Relaxed structures: P6222 TaGe2(10-11) on P6222 NbGe2(10-11)

1 cell of TaGe2(10-11) on 1 of NbGe2(10-11), with [1-210] along [1-210]; the film is strained by +0.4% and +0.2% in the plane and +0.0% along its normal. The learned potential PET-MAD placed the film on the substrate, for up to three pairs of terminations. DFT then relaxed up to 6 Å on each side of the interface, with the rest of the substrate held and the rest of the film rigid, and the same atoms of each slab alone.

The interface (48 Ge, 12 Nb and 12 Ta atoms), relaxed in r2SCAN+rVV10:
72
Lattice="4.9569 0 0 -2.4785 8.015 0 0 0 43.2" pbc="T T F"
Ge -0.061 2.209 7.508
Ge 1.415 5.322 8.062
Nb 1.231 7.911 8.243
Nb 2.464 2.966 8.728
Ge 1.242 0.615 8.925
Nb -1.22 6.048 9.353
Ge 0.01 3.711 9.697
Ge 3.71 1.471 10.508
Ge 1.245 6.81 10.544
Ge 2.478 4.536 11.113
Ge -1.275 7.613 11.628
Nb 1.234 2.276 11.717
Nb -0.008 5.316 12.331
Nb 3.718 0.362 12.91
Ge 3.692 3.041 12.922
Ge 2.478 6.072 13.489
Ge 1.265 1.136 14.131
Ge 1.265 3.792 14.106
Ge 0 6.87 14.747
Ge 3.692 1.887 15.314
Nb -1.239 4.566 15.327
Nb 2.478 7.621 15.931
Nb 1.236 2.654 16.531
Ge 1.218 5.335 16.533
Ge 2.475 0.355 17.11
Ge 3.74 3.434 17.748
Ge -1.214 6.092 17.726
Ge -0.003 1.154 18.36
Ge 1.217 4.191 18.93
Nb 1.242 6.863 18.941
Nb 2.477 1.905 19.552
Ge -1.261 7.636 20.148
Nb -1.232 4.961 20.16
Ge 0.001 2.654 20.716
Ge 3.746 0.374 21.336
Ge 1.268 5.732 21.361
Ge 2.48 3.453 21.969
Ge -1.257 6.497 22.541
Ta 1.239 1.159 22.563
Ta -0.002 4.212 23.162
Ge 3.695 1.931 23.753
Ta 1.245 7.27 23.764
Ge 2.478 4.964 24.322
Ge 1.269 2.687 24.946
Ge 1.272 0.029 24.968
Ge 0.004 5.769 25.585
Ge 3.702 0.793 26.147
Ta 3.725 3.47 26.156
Ta 2.48 6.529 26.761
Ta 1.24 1.566 27.357
Ge 1.221 4.245 27.371
Ge 0.004 7.283 27.941
Ge 3.746 2.348 28.578
Ge -1.21 5.003 28.552
Ge 0.001 0.066 29.19
Ge 1.22 3.102 29.761
Ta 1.247 5.777 29.766
Ta 2.483 0.822 30.371
Ta 3.73 3.875 30.949
Ge -1.251 6.544 30.98
Ge -0.003 1.627 31.581
Ge 1.295 4.658 32.181
Ge 1.278 7.363 32.178
Ge 2.533 2.384 32.893
Ta 1.259 0.077 33.252
Ge -1.228 5.435 33.412
Ta 0.001 3.133 33.959
Ta 1.243 6.199 34.507
Ge 3.717 0.822 34.778
Ge 2.541 3.948 35.219
Ge 1.2 1.426 35.705
Ge -1.24 6.756 35.734

The slab of P6222 NbGe2(10-11) alone (24 Ge and 12 Nb atoms), relaxed in r2SCAN+rVV10:
36
Lattice="4.9569 0 0 -2.4785 8.015 0 0 0 26.88" pbc="T T F"
Ge -0.061 2.209 6.504
Ge 1.415 5.322 7.058
Nb 1.231 7.911 7.239
Nb 2.464 2.966 7.725
Ge 1.242 0.615 7.921
Nb -1.22 6.048 8.35
Ge 0.01 3.711 8.693
Ge 3.71 1.471 9.505
Ge 1.245 6.81 9.54
Ge 2.478 4.536 10.109
Ge -1.275 7.613 10.624
Nb 1.234 2.276 10.713
Nb -0.008 5.316 11.328
Nb 3.718 0.362 11.906
Ge 3.692 3.041 11.919
Ge 2.478 6.072 12.486
Ge 1.265 1.136 13.127
Ge 1.265 3.792 13.102
Ge 0 6.87 13.744
Ge 3.692 1.887 14.311
Nb -1.239 4.566 14.323
Nb 2.478 7.621 14.927
Nb 1.236 2.656 15.532
Ge 1.219 5.328 15.559
Ge 2.474 0.387 16.14
Ge -1.186 6.122 16.738
Ge 3.765 3.451 16.782
Ge 0.025 1.174 17.468
Nb 1.281 6.879 17.847
Ge 1.264 4.214 18.042
Nb 2.463 1.897 18.572
Nb -1.227 5.012 19.116
Ge -1.248 7.605 19.22
Ge -0.01 2.667 19.765
Ge 3.493 0.076 20.365
Ge 1.254 5.518 20.377

The strained slab of P6222 TaGe2(10-11) alone (24 Ge and 12 Ta atoms), relaxed in r2SCAN+rVV10:
36
Lattice="4.9569 0 0 -2.4785 8.015 0 0 0 26.88" pbc="T T F"
Ge 2.261 3.474 6.503
Ge -1.026 6.552 7.071
Ta 1.171 1.106 7.329
Ta -0.056 4.173 7.862
Ge 3.633 1.883 7.966
Ta 1.268 7.309 8.432
Ge 2.431 4.965 8.694
Ge 1.262 0.01 9.632
Ge 1.276 2.681 9.562
Ge 0.004 5.777 10.17
Ge 3.679 0.83 10.676
Ta 3.714 3.499 10.684
Ta 2.451 6.535 11.382
Ge 1.212 4.248 11.944
Ta 1.229 1.572 11.982
Ge -0.002 7.287 12.527
Ge -1.216 5.007 13.138
Ge 3.74 2.352 13.164
Ge -0.005 0.07 13.776
Ge 1.214 3.107 14.347
Ta 1.241 5.781 14.352
Ta 2.477 0.826 14.957
Ta 3.724 3.88 15.535
Ge -1.257 6.549 15.566
Ge -0.009 1.632 16.167
Ge 1.289 4.663 16.767
Ge 1.272 7.367 16.764
Ge 2.527 2.388 17.479
Ta 1.253 0.081 17.838
Ge -1.234 5.439 17.998
Ta -0.005 3.137 18.544
Ta 1.237 6.203 19.093
Ge 3.712 0.826 19.364
Ge 2.535 3.952 19.805
Ge 1.194 1.431 20.291
Ge -1.246 6.76 20.32

The interface (48 Ge, 12 Nb and 12 Ta atoms), relaxed in r2SCAN+rVV10:
72
Lattice="4.9569 0 0 -2.4785 8.015 0 0 0 43.2" pbc="T T F"
Ge 3.428 4.797 7.468
Ge -1.211 7.434 7.497
Ge 0.1 2.177 8.047
Ge 1.222 5.346 8.649
Nb 1.261 7.961 8.74
Nb 2.482 3.028 9.29
Ge 1.262 0.709 9.859
Nb -1.217 6.078 9.995
Ge 0.025 3.75 10.381
Ge 3.757 1.488 11.087
Ge 1.276 6.824 11.114
Ge 2.474 4.535 11.704
Nb 1.243 2.274 12.327
Ge -1.263 7.608 12.297
Nb 0 5.322 12.917
Nb 3.718 0.362 13.521
Ge 3.692 3.041 13.533
Ge 2.478 6.072 14.1
Ge 1.265 1.136 14.742
Ge 1.265 3.792 14.717
Ge 0 6.87 15.358
Ge 3.697 1.89 15.922
Nb -1.241 4.565 15.942
Nb 2.478 7.621 16.536
Nb 1.238 2.659 17.141
Ge 1.219 5.339 17.149
Ge 2.481 0.359 17.721
Ge -1.211 6.095 18.338
Ge 3.746 3.439 18.362
Ge -0.001 1.157 18.968
Ge 1.218 4.191 19.541
Nb 1.244 6.868 19.558
Nb 2.48 1.908 20.163
Nb -1.233 4.962 20.764
Ge -1.259 7.641 20.76
Ge 0.002 2.657 21.33
Ge 3.749 0.377 21.948
Ge 1.269 5.736 21.971
Ge 2.483 3.456 22.581
Ge -1.256 6.497 23.149
Ta 1.241 1.158 23.174
Ta 0.001 4.211 23.772
Ge 3.696 1.933 24.367
Ta 1.251 7.275 24.38
Ge 2.48 4.967 24.931
Ge 1.273 0.028 25.581
Ge 1.271 2.69 25.558
Ge 0.005 5.77 26.198
Ge 3.702 0.798 26.764
Ta 3.722 3.475 26.769
Ta 2.483 6.528 27.373
Ta 1.244 1.569 27.978
Ge 1.224 4.245 27.984
Ge 0.005 7.286 28.557
Ge 3.747 2.35 29.195
Ge -1.209 5.005 29.169
Ge 0.001 0.068 29.806
Ge 1.22 3.105 30.377
Ta 1.248 5.779 30.382
Ta 2.474 0.833 30.963
Ta 3.716 3.868 31.598
Ge -1.266 6.541 31.643
Ge 0.005 1.602 32.161
Ge 1.246 7.358 32.713
Ge 1.252 4.67 32.763
Ge 2.484 2.416 33.601
Ta 1.261 0.092 33.912
Ge -1.264 5.51 34.328
Ta -0.018 3.185 34.52
Ta 1.206 6.253 34.988
Ge 3.91 0.824 35.206
Ge 2.346 3.942 35.776

The slab of P6222 NbGe2(10-11) alone (24 Ge and 12 Nb atoms), relaxed in r2SCAN+rVV10:
36
Lattice="4.9569 0 0 -2.4785 8.015 0 0 0 26.88" pbc="T T F"
Ge 3.428 4.797 6.506
Ge -1.211 7.434 6.535
Ge 0.1 2.177 7.085
Ge 1.222 5.346 7.687
Nb 1.261 7.961 7.778
Nb 2.482 3.028 8.328
Ge 1.262 0.709 8.897
Nb -1.217 6.078 9.033
Ge 0.025 3.75 9.419
Ge 3.757 1.488 10.126
Ge 1.276 6.824 10.152
Ge 2.474 4.535 10.743
Ge -1.263 7.608 11.336
Nb 1.243 2.274 11.366
Nb 0 5.322 11.955
Nb 3.718 0.362 12.559
Ge 3.692 3.041 12.571
Ge 2.478 6.072 13.139
Ge 1.265 1.136 13.78
Ge 1.265 3.792 13.755
Ge 0 6.87 14.396
Ge 3.702 1.896 14.974
Nb -1.255 4.565 14.952
Nb 2.462 7.618 15.549
Nb 1.242 2.649 16.239
Ge 1.207 5.318 16.244
Ge 2.488 0.364 16.757
Ge -1.213 6.119 17.323
Ge 3.766 3.462 17.381
Ge -0.026 1.158 18.194
Nb 1.269 6.86 18.516
Ge 1.177 4.25 18.903
Nb 2.439 1.954 19.09
Nb -1.284 5.001 19.653
Ge -1.066 7.592 19.818
Ge -0.133 2.627 20.366

The strained slab of P6222 TaGe2(10-11) alone (24 Ge and 12 Ta atoms), relaxed in r2SCAN+rVV10:
36
Lattice="4.9569 0 0 -2.4785 8.015 0 0 0 26.88" pbc="T T F"
Ge 3.689 0.526 6.512
Ge 1.133 5.942 6.508
Ge 2.386 3.48 7.045
Ge -1.172 6.532 7.554
Ta 1.207 1.121 7.765
Ta -0.016 4.221 8.35
Ge 3.699 1.923 8.803
Ta 1.292 7.263 9.026
Ge 2.506 4.95 9.357
Ge 1.279 2.683 10.094
Ge -1.19 8.013 10.106
Ge -0.005 5.748 10.725
Ge 3.701 0.815 11.287
Ta 3.717 3.482 11.323
Ta 2.481 6.532 11.919
Ta 1.242 1.573 12.523
Ge 1.222 4.249 12.529
Ge 0.003 7.289 13.103
Ge 3.745 2.354 13.74
Ge -1.211 5.009 13.715
Ge -0.001 0.072 14.352
Ge 1.218 3.109 14.923
Ta 1.246 5.783 14.928
Ta 2.473 0.837 15.509
Ta 3.714 3.872 16.143
Ge -1.268 6.545 16.189
Ge 0.003 1.606 16.707
Ge 1.25 4.674 17.309
Ge 1.244 7.362 17.258
Ge 2.482 2.42 18.147
Ta 1.259 0.096 18.457
Ge -1.266 5.513 18.874
Ta -0.02 3.189 19.066
Ta 1.204 6.257 19.534
Ge 3.909 0.828 19.751
Ge 2.344 3.946 20.322

The interface (48 Ge, 12 Nb and 12 Ta atoms), relaxed in r2SCAN+rVV10:
72
Lattice="4.9569 0 0 -2.4785 8.015 0 0 0 43.2" pbc="T T F"
Ge -1.227 7.902 7.306
Ge 0.013 2.322 7.757
Ge 1.507 5.344 8.259
Nb 1.234 7.931 8.432
Nb 2.472 2.991 8.968
Ge 1.236 0.755 9.669
Nb -1.208 6.115 9.657
Ge 0.033 3.809 10.005
Ge 3.769 1.495 10.764
Ge 1.264 6.814 10.793
Ge 2.485 4.545 11.374
Nb 1.233 2.284 11.99
Ge -1.268 7.59 12.002
Nb -0.001 5.319 12.611
Nb 3.718 0.362 13.195
Ge 3.692 3.041 13.208
Ge 2.478 6.072 13.775
Ge 1.265 1.136 14.416
Ge 1.265 3.792 14.391
Ge 0 6.87 15.033
Ge 3.692 1.887 15.6
Nb -1.239 4.566 15.612
Nb 2.48 7.62 16.211
Nb 1.235 2.654 16.813
Ge 1.219 5.335 16.819
Ge 2.477 0.356 17.398
Ge 3.743 3.439 18.034
Ge -1.215 6.095 18.012
Ge -0.002 1.159 18.647
Ge 1.216 4.191 19.214
Nb 1.244 6.867 19.23
Nb 2.478 1.907 19.839
Nb -1.233 4.963 20.442
Ge -1.261 7.638 20.433
Ge 0 2.656 21.004
Ge 3.746 0.375 21.621
Ge 1.266 5.734 21.644
Ge 2.479 3.456 22.255
Ta 1.239 1.158 22.846
Ge -1.259 6.5 22.824
Ta -0.002 4.217 23.449
Ge 3.693 1.932 24.041
Ta 1.244 7.273 24.053
Ge 2.476 4.966 24.605
Ge 1.267 2.689 25.232
Ge 1.267 0.029 25.254
Ge -0.002 5.771 25.868
Ge 3.699 0.798 26.435
Ta 3.721 3.472 26.445
Ta 2.477 6.531 27.047
Ta 1.239 1.571 27.648
Ge 1.218 4.246 27.654
Ge -0.001 7.287 28.228
Ge -1.214 5.006 28.84
Ge 3.741 2.352 28.865
Ge -0.004 0.07 29.477
Ge 1.215 3.106 30.048
Ta 1.242 5.78 30.053
Ta 2.475 0.828 30.636
Ta 3.713 3.857 31.258
Ge -1.264 6.558 31.25
Ge 0.005 1.6 31.853
Ge 1.258 7.346 32.437
Ge 1.294 4.658 32.454
Ge 2.518 2.339 33.252
Ta 1.268 0.045 33.58
Ge -1.27 5.384 33.608
Ta 0.002 3.176 34.224
Ta 1.215 6.237 34.786
Ge 3.974 0.834 34.972
Ge 2.486 3.858 35.477
Ge -1.25 6.403 35.934

The slab of P6222 NbGe2(10-11) alone (24 Ge and 12 Nb atoms), relaxed in r2SCAN+rVV10:
36
Lattice="4.9569 0 0 -2.4785 8.015 0 0 0 28" pbc="T T F"
Ge -1.227 7.902 6.898
Ge 0.013 2.322 7.348
Ge 1.507 5.344 7.85
Nb 1.234 7.931 8.024
Nb 2.472 2.991 8.559
Nb -1.208 6.115 9.248
Ge 1.236 0.755 9.261
Ge 0.033 3.809 9.597
Ge 3.769 1.495 10.355
Ge 1.264 6.814 10.384
Ge 2.485 4.545 10.966
Nb 1.233 2.284 11.582
Ge -1.268 7.59 11.593
Nb -0.001 5.319 12.202
Nb 3.718 0.362 12.787
Ge 3.692 3.041 12.799
Ge 2.478 6.072 13.366
Ge 1.265 1.136 14.007
Ge 1.265 3.792 13.983
Ge 0 6.87 14.624
Ge 3.692 1.887 15.191
Nb -1.239 4.566 15.203
Nb 2.485 7.626 15.801
Nb 1.218 2.631 16.42
Ge 1.231 5.338 16.406
Ge 2.499 0.368 17.017
Ge 3.773 3.437 17.645
Ge -1.191 6.123 17.617
Ge 0.02 1.108 18.369
Ge 1.182 4.142 18.773
Nb 1.305 6.838 18.76
Nb 2.469 1.929 19.393
Nb -1.327 5.012 19.992
Ge -0.96 7.595 20.145
Ge 0.001 2.596 20.624
Ge 1.153 5.09 21.119

The strained slab of P6222 TaGe2(10-11) alone (24 Ge and 12 Ta atoms), relaxed in r2SCAN+rVV10:
36
Lattice="4.9569 0 0 -2.4785 8.015 0 0 0 28" pbc="T T F"
Ge 3.578 1.017 6.846
Ge 2.403 3.526 7.332
Ge -0.947 6.548 7.862
Ta 1.102 1.102 8.043
Ta -0.019 4.192 8.65
Ge 3.631 1.981 9.2
Ta 1.301 7.311 9.269
Ge 2.475 5.001 9.586
Ge 1.285 0.008 10.405
Ge 1.279 2.688 10.376
Ge 0.014 5.777 11.01
Ge 3.705 0.81 11.596
Ta 3.704 3.514 11.567
Ta 2.469 6.528 12.197
Ta 1.238 1.572 12.795
Ge 1.217 4.248 12.801
Ge -0.002 7.288 13.375
Ge 3.74 2.353 14.012
Ge -1.216 5.008 13.987
Ge -0.005 0.071 14.624
Ge 1.214 3.107 15.195
Ta 1.241 5.782 15.2
Ta 2.474 0.83 15.783
Ta 3.712 3.859 16.405
Ge -1.265 6.559 16.397
Ge 0.004 1.602 17
Ge 1.293 4.66 17.601
Ge 1.257 7.348 17.584
Ge 2.517 2.341 18.4
Ta 1.267 0.046 18.727
Ge -1.272 5.386 18.755
Ta 0.001 3.178 19.372
Ta 1.214 6.239 19.933
Ge 3.973 0.836 20.119
Ge 2.485 3.86 20.625
Ge -1.251 6.405 21.081
